Relaxed structures: R-3m HgIn(11-20) on Fm-3m SrS(100)

2 cells of HgIn(11-20) on 3 of SrS(100), with [2-201] along [001]; the film is strained by +0.5% and −1.5% in the plane and +0.9% along its normal. The learned potential PET-MAD placed the film on the substrate, for up to three pairs of terminations. DFT then relaxed up to 6 Å on each side of the interface, with the rest of the substrate held and the rest of the film rigid, and the same atoms of each slab alone.

The interface (14 Hg, 14 In, 18 S and 18 Sr atoms), relaxed in r2SCAN+rVV10:
64
Lattice="4.2603 4.2603 0 -8.5205 4.2603 0 0 0 43.2" pbc="T T F"
S 0.004 0.003 7.186
Sr -2.126 2.133 7.231
S -4.257 4.264 7.186
S 0.004 4.264 7.186
Sr -6.387 6.393 7.231
Sr -2.126 6.393 7.231
Sr 0.005 0.004 10.173
S -2.127 2.134 10.189
S 2.133 2.134 10.189
Sr -4.255 4.264 10.173
Sr 0.005 4.264 10.173
S -2.127 6.395 10.189
S 0 0 13.195
Sr -2.13 2.13 13.195
Sr 2.13 2.13 13.195
S -4.26 4.26 13.195
S 0 4.26 13.195
Sr -2.13 6.39 13.195
Sr 0 0 16.208
S -2.13 2.13 16.208
S 2.13 2.13 16.208
Sr -4.26 4.26 16.208
Sr 0 4.26 16.208
S -2.13 6.39 16.208
S -0.004 0.004 19.24
Sr -2.129 2.13 19.198
S 0.016 4.243 19.229
S -4.254 4.257 19.224
Sr -6.379 6.379 19.206
Sr -2.125 6.387 19.202
S -2.113 6.386 22.107
S -2.117 2.101 22.19
Sr -0.01 4.27 22.23
S -6.393 6.382 22.223
Sr -4.247 4.248 22.25
Sr -4.231 8.495 22.258
In -2.362 2.639 24.909
In -5.887 6.101 24.93
Hg -0.98 5.213 25.242
Hg -3.226 7.312 25.211
Hg -0.071 1.46 26.208
Hg -4.756 3.754 26.263
In 1.585 4.173 26.396
In -2.897 5.55 27.669
Hg -0.657 3.684 28.349
Hg -5.026 7.47 28.538
In -6.798 4.982 28.576
In -3.36 2.21 28.659
Hg -0.687 1.689 30.608
Hg -4.947 3.819 30.608
In 1.444 3.819 30.608
In -2.817 5.949 30.608
In -2.815 2.749 32.383
In -7.075 4.879 32.383
Hg -0.687 4.881 32.388
Hg -4.947 7.011 32.388
Hg -0.677 1.694 34.219
Hg -4.938 3.824 34.219
In 1.447 3.827 34.182
In -2.813 5.957 34.182
In -2.808 2.76 35.955
In -7.069 4.891 35.955
Hg -0.683 4.896 36.114
Hg -4.944 7.026 36.114

The strained slab of R-3m HgIn(11-20) alone (14 Hg and 14 In atoms), relaxed in r2SCAN+rVV10:
28
Lattice="4.2603 4.2603 0 -8.5205 4.2603 0 0 0 25.6" pbc="T T F"
Hg -7.074 3.551 7.174
Hg -0.653 5.684 7.188
In -5.286 6.132 7.632
In -2.38 3.26 7.716
Hg -0.032 1.561 8.481
In 1.586 4.269 8.586
Hg -4.803 3.79 9.512
In -2.638 5.928 9.857
Hg -0.675 3.857 10.68
Hg -5.183 7.228 10.74
In -7.122 4.915 11.042
In -3.043 2.005 11.082
Hg -0.774 1.388 12.914
Hg -5.035 3.518 12.914
In 1.356 3.518 12.914
In -2.905 5.649 12.914
In -2.903 2.449 14.689
In -7.163 4.579 14.689
Hg -0.775 4.581 14.694
Hg -5.035 6.711 14.694
Hg -0.765 1.393 16.526
Hg -5.026 3.523 16.526
In 1.359 3.527 16.488
In -2.901 5.657 16.488
In -2.896 2.46 18.261
In -7.157 4.59 18.261
Hg -0.771 4.596 18.42
Hg -5.031 6.726 18.42
